Relaxed surfaces of AsMgAg (F-43m)

Miller indices refer to the conventional cell with roughly a = 6.2 Å. A slab's termination, or an adsorbate's site, needn't be the most stable one. Unless it was free, the lattice is the bulk crystal's, which may come from another functional.

A (331) slab (20 Ag, 20 As and 20 Mg atoms), relaxed in r2SCAN with the first 26 atoms held:
60
Lattice="8.8033 0 0 2.2008 9.5932 0 0 0 28.6809" pbc="T T F"
Mg 4.402 4.039 11.484
Mg 8.803 4.039 11.484
Ag 2.201 2.525 11.841
Ag 6.603 2.525 11.841
As 4.402 1.01 12.198
As 8.803 1.01 12.198
Mg 2.201 7.574 12.912
Mg 6.603 7.574 12.912
Ag 4.402 6.059 13.269
Ag 8.803 6.059 13.269
As 2.201 4.544 13.626
As 6.603 4.544 13.626
Mg 2.201 1.515 14.34
Mg 6.603 1.515 14.34
Ag 0 0 14.697
Ag 4.402 0 14.697
As 4.402 8.079 15.055
As 8.803 8.079 15.055
Mg 4.402 5.049 15.769
Mg 8.803 5.049 15.769
Ag 2.201 3.534 16.126
Ag 6.603 3.534 16.126
As 4.402 2.02 16.483
As 8.803 2.02 16.483
Mg 2.201 8.583 17.197
Mg 6.603 8.583 17.197
As 5.827 8.953 7.696
Ag 1.751 1.144 7.75
Ag 8.263 9.416 7.801
As 10.724 9.137 7.908
Mg 7.953 1.992 8.718
Mg 4.194 1.819 8.773
Ag 8.352 4.962 8.928
Ag 3.596 4.919 8.975
Mg 5.994 6.592 9.12
As 1.604 3.333 9.166
As 5.999 3.706 9.199
Mg 1.695 6.96 9.329
Mg 3.628 9.437 10.161
Ag 6.516 9.024 10.255
Ag 9.411 9.395 10.49
As 3.937 6.883 10.806
As 8.296 6.899 10.758
Ag 4.423 7.127 17.62
Ag 8.801 7.14 17.601
As 2.25 5.68 17.694
As 6.679 5.589 17.766
Mg 2.163 1.66 18.456
Ag 5.141 3.084 18.715
Mg 7.763 1.692 18.84
Mg 8.931 4.832 19.161
As 9.106 8.913 19.47
As 5.232 8.746 19.614
Ag 2.803 4.304 19.849
Ag 2.789 9.206 19.899
Mg 5.318 5.853 20.046
Mg 4.948 0.826 20.327
As 0.769 2.708 20.582
Ag 7.203 3.498 20.901
As 4.748 3.453 21.306

A (331) slab (10 Ag, 10 As and 10 Mg atoms), relaxed in r2SCAN with the first 12 atoms held:
30
Lattice="4.4017 0 0 2.2008 9.5932 0 0 0 27.9669" pbc="T T F"
Mg 4.402 4.039 11.484
Ag 2.201 2.525 11.841
As 4.402 1.01 12.198
Mg 2.201 7.574 12.912
Ag 4.402 6.059 13.269
As 2.201 4.544 13.626
Mg 2.201 1.515 14.34
Ag 0 0 14.697
As 4.402 8.079 15.055
Mg 4.402 5.049 15.769
Ag 2.201 3.534 16.126
As 4.402 2.02 16.483
Ag 2.201 0.576 7.274
As 2.201 9.172 7.786
Mg 4.402 2.211 8.176
Mg 2.201 6.588 8.609
Ag 4.402 4.971 8.825
As 2.201 3.387 9.229
Mg 2.201 0.467 10.073
Ag 2.201 8.583 10.442
As 4.402 6.971 10.673
Ag 4.402 7.285 17.445
Mg 2.201 9.02 17.66
As 2.201 5.723 17.75
Mg 2.201 1.908 18.569
As 4.402 8.914 19.524
Mg 4.402 5.834 19.665
Ag 2.201 4.218 19.949
Ag 4.402 0.807 20.057
As 4.402 3.29 20.778

A (311) slab (16 Ag, 16 As and 16 Mg atoms), relaxed in r2SCAN with the first 22 atoms held:
48
Lattice="7.6239 0 0 2.5413 8.4286 0 0 0 29.415" pbc="T T F"
As 5.083 3.065 11.892
As 6.353 7.279 11.892
Ag 2.541 3.831 12.361
Ag 3.812 8.045 12.361
Mg 6.353 0.383 12.831
Mg 7.624 4.597 12.831
As 1.271 1.916 13.769
As 2.541 6.13 13.769
Ag 6.353 2.682 14.238
Ag 7.624 6.896 14.238
Mg 3.812 3.448 14.708
Mg 5.083 7.662 14.708
As 5.083 0.766 15.646
As 6.353 4.981 15.646
Ag 2.541 1.532 16.115
Ag 3.812 5.747 16.115
Mg 7.624 2.299 16.584
Mg 8.895 6.513 16.584
As 2.541 3.831 17.523
As 3.812 8.045 17.523
Ag 6.353 0.383 17.992
Ag 7.624 4.597 17.992
As 3.35 1.285 7.696
Mg 3.017 3.704 8.369
As 4.979 5.274 8.362
Mg 4.487 7.763 8.509
Ag 5.504 0.508 8.608
Ag 2.376 6.208 9.287
Ag 1.332 1.855 9.396
Ag 7.139 6.351 9.532
Mg 6.322 3.231 9.577
As 7.342 0.124 10.214
As 8.654 4.249 10.202
Mg 3.737 1.159 10.694
Mg 4.54 5.527 11.096
Ag 6.307 7.319 18.009
Mg 4.728 5.01 18.739
Mg 3.56 1.679 18.822
As 6.066 2.74 19.128
As 8.171 6.747 19.792
Mg 3.251 7.943 20.06
Mg 2.036 4.261 20.166
Ag 7.74 2.199 20.864
Mg 6.072 7.468 21.178
As 2.477 1.453 21.271
Ag 4.556 3.105 21.279
As 4.134 5.703 21.36
Ag 9.418 6.509 22.042

A (100) slab (10 Ag, 10 As and 10 Mg atoms), relaxed in r2SCAN:
30
Lattice="6.2249 0 0 0 6.2249 0 0 0 29.9623" pbc="T T F"
Ag 1.556 4.669 8.124
As 6.104 0.116 8.723
As 3.233 2.996 8.723
Mg 3.499 0.384 8.821
Mg 5.838 2.728 8.821
Ag 1.556 1.556 10.324
Ag 4.669 4.669 10.34
Mg 3.08 3.136 11.843
Mg 0.032 6.201 11.843
As 0.014 3.12 11.894
As 3.099 6.217 11.894
Ag 4.669 1.556 13.386
Ag 1.556 4.669 13.473
Mg 3.162 0 14.981
As 6.203 0 14.981
As 3.134 3.112 14.981
Mg 6.176 3.112 14.981
Ag 1.556 1.556 16.489
Ag 4.669 4.669 16.576
Mg 0.032 0.024 18.119
As 3.099 0.008 18.068
As 0.014 3.105 18.068
Mg 3.08 3.089 18.119
Ag 4.669 1.556 19.622
Ag 1.556 4.669 19.638
Mg 5.838 3.497 21.141
Mg 3.499 5.841 21.141
As 3.233 3.229 21.239
As 6.104 6.109 21.239
Ag 1.556 1.556 21.839

A (210) slab (20 Ag, 20 As and 20 Mg atoms), relaxed in r2SCAN with the first 20 atoms held:
60
Lattice="7.6239 0 0 -2.5413 11.3651 0 0 0 28.3193" pbc="T T F"
Ag 0 1.705 12.072
Ag 2.541 7.387 12.072
As 5.083 1.137 12.768
Mg 6.353 3.978 12.768
As 0 6.819 12.768
Mg 1.271 9.66 12.768
Ag 3.812 3.41 13.464
Ag -1.271 9.092 13.464
Mg 0 0 14.16
As 1.271 2.841 14.16
Mg 2.541 5.683 14.16
As 3.812 8.524 14.16
Ag 0 5.114 14.856
Ag 2.541 10.797 14.856
Mg 3.812 1.705 15.552
As 5.083 4.546 15.552
Mg -1.271 7.387 15.552
As 0 10.229 15.552
Ag 1.271 1.137 16.248
Ag 3.812 6.819 16.248
As -2.399 11.307 6.997
Ag 5.466 0.82 7.393
Ag 5.599 8.93 7.638
Mg 0.995 2.148 7.809
As 3.557 1.951 8.512
As -1.476 6.751 8.722
Ag 0.696 8.108 8.733
Mg -0.317 10.891 8.71
Ag 2.252 4.121 9.209
Mg 5.104 4.217 9.236
Mg 6.796 0.169 9.705
As -0.183 3.267 9.923
As 2.533 9.235 10.012
Mg 0.542 5.861 10.38
Mg 5.074 8.688 10.422
Ag 4.072 0.169 10.607
As -1.209 10.835 11.339
Mg 2.555 2.238 11.366
As 3.405 4.969 11.366
Ag 5.55 6.251 11.388
Mg -0.681 3.112 16.726
As 1.303 6.191 16.925
As 6.254 0.571 16.996
Mg 2.892 9.218 17.296
Ag 0.223 8.693 17.547
Mg 3.422 4.52 17.563
As 5.288 7.949 18.078
Mg -1.917 10.575 18.335
As 2.709 2.175 18.506
Ag 0.959 4.297 18.712
Ag 4.936 3.158 19.495
Mg 0.13 6.859 19.53
Mg 5.432 0.127 19.603
Ag 5.103 6.033 19.71
As 1.469 9.183 19.815
Ag 0.065 11.334 20.097
Ag 4.017 8.853 20.196
Mg 0.481 2.135 20.297
As -0.782 4.425 20.667
As -2.464 11.121 20.943

A (211) slab (30 Ag, 30 As and 30 Mg atoms), relaxed in r2SCAN with the first 27 atoms held:
90
Lattice="10.7819 0 0 0 13.205 0 0 0 27.1065" pbc="T T F"
Mg 1.797 0 12.283
Ag 4.492 0 12.283
As 7.188 0 12.283
Mg 1.797 4.402 12.283
Ag 4.492 4.402 12.283
As 7.188 4.402 12.283
Mg 1.797 8.803 12.283
Ag 4.492 8.803 12.283
As 7.188 8.803 12.283
Ag 0.898 2.201 13.553
As 3.594 2.201 13.553
Mg 8.985 2.201 13.553
Ag 0.898 6.603 13.553
As 3.594 6.603 13.553
Mg 8.985 6.603 13.553
Ag 0.898 11.004 13.553
As 3.594 11.004 13.553
Mg 8.985 11.004 13.553
As 0 0 14.824
Mg 5.391 0 14.824
Ag 8.086 0 14.824
As 0 4.402 14.824
Mg 5.391 4.402 14.824
Ag 8.086 4.402 14.824
As 0 8.803 14.824
Mg 5.391 8.803 14.824
Ag 8.086 8.803 14.824
As 0.685 0.347 7.119
As 0.716 8.525 7.161
Mg 10.642 11.027 7.152
Ag 9.326 1.581 7.368
Ag 9.378 7.247 7.384
As 7.113 6.644 8.242
As 8.131 10.986 8.208
As 7.077 2.124 8.3
Ag 4.705 2.995 8.674
Ag 4.712 5.856 8.705
Mg 6.452 9.068 8.736
Mg 6.466 12.89 8.802
Mg 1.789 2.005 8.93
Mg 1.779 6.796 8.92
Ag 1.666 12.414 9.29
Mg 7.423 4.399 9.376
Ag 1.655 9.574 9.413
Ag 4.208 10.974 9.394
Mg 9.786 9.001 9.456
Mg 9.818 13.092 9.459
As 4.022 0.285 9.691
As 2.844 4.403 9.683
As 4.026 8.458 9.706
Ag 8.305 2.015 10.717
Ag 8.316 6.833 10.659
Ag 10.095 4.422 10.801
Ag 8.32 11.079 10.857
As 0.104 1.98 11.067
As 0.112 6.861 11.059
As 0.225 11.058 11.082
Mg 5.632 2.125 11.173
Mg 5.669 6.658 11.243
Mg 5.772 11.006 11.754
As 6.795 2.177 15.634
Ag 2.704 1.082 15.694
As 7.115 6.562 16.043
Ag 4.307 6.562 16.055
As 7.288 11.038 16.119
Ag 4.448 11.037 16.163
Ag 1.91 8.203 16.314
Mg 0.219 2.196 16.386
Mg 1.651 11.489 16.465
Mg 1.776 5.466 16.626
Mg 9.967 9.109 17.211
Mg 9.388 12.482 17.229
Mg 4.82 2.141 17.322
Ag 8.383 2.126 17.503
Mg 9.702 4.792 17.477
As 3.987 8.83 17.603
As 3.68 13.03 17.704
As 4.057 4.534 17.81
Mg 6.5 9.733 18.21
Ag 8.347 7.119 18.347
Ag 1.259 0.516 18.433
Ag 1.873 3.363 18.431
As 0.235 6.878 18.397
Mg 5.612 6.592 18.532
As 0.191 11.089 18.771
As 10.313 2.457 19.006
Mg 1.698 8.937 19.063
Ag 8.922 9.795 19.685
Ag 4.599 8.813 20.097
As 7.07 8.206 20.405
